Crystal record: Ag2CoSiTe4 (I-4)

This crystal was modelled from Ag2ZnSiTe4 (I-4; itself a constructed crystal) by replacing Zn by Co.

VASP relaxed the cell in HSE06, with PBE PAW potentials (Si, Co, Ag, Te_GW), a 450 eV cutoff, Gaussian smearing of 0.1 eV, 25% exact exchange screened at 0.2 1/Å, and energies, forces and stresses corrected to twice the k-points along each axis by r2SCAN's change. That geometry also served for PBEsol+SOC (VASP). A copy was also relaxed with r2SCAN (VASP).

Computing times, on virtual CPUs of a shared Intel Xeon server
Method | k-points | One run
HSE06 (VASP) | 3×3×3 | 24 min on 16 CPUs
r2SCAN (VASP) | 8×8×8 | 17 min on 16 CPUs
PBEsol+SOC (VASP) | 8×8×8 | 5.5 min on 16 CPUs
MGGAC (VASP) | 8×8×8 | 11 min on 16 CPUs
One run is the wall time to compute the 8-atom cell from scratch, at fixed geometry with those k-points, plus any analysis of its bands, orbitals and charges, which differs between methods. Semilocal runs correct the energies, forces and stresses of HSE06 (VASP) for a coarse k-mesh, and a single run's time leaves them out.

The HSE06 k-mesh is coarse, which can put its gap about 0.05 eV off. The density of states is a broadened average over interpolated bands, and can be 20% or more from the value at the Fermi level itself. Bulk Ag2CoSiTe4 was computed with parallel spins. At its relaxed geometry under PBEsol, one antiparallel start ends about 55 meV per magnetic atom lower, so the moment, gap and stability given are not the ground state's. That test may not hold for HSE06, which finds much larger moments.

The crystal is tetragonal, I-4 (No. 82), with a = 6.316 Å, c = 11.943 Å. Its sites are Si 2c (0, 1/2, 1/4); Co 2b (0, 0, 1/2); Ag 2a (0, 0, 0), 2d (1/2, 0, 1/4); Te 8g (0.220, 0.260, 0.3733).

Property | HSE06 | r2SCAN | PBEsol+SOC
Band gap (eV) | 1.40 | 0.38 | 0.00
Formation energy (eV/atom) | −0.270 | −0.107 | n/a
Spin moment per atom (μB) | 0.38 | 0.37 | 0.36
Volume per atom (Å³) | 29.77 | 29.17 | n/a
Density of states at E_F (states/eV per atom) | n/a | n/a | 0.35

In HSE06 the valence edge is mainly Te p. PBEsol in the program VASP disagrees on the formation energy, giving 0.039 eV/atom.

At 0 K, the machine-learned potential PET-OMat-S finds no imaginary vibration in a supercell of 64 atoms.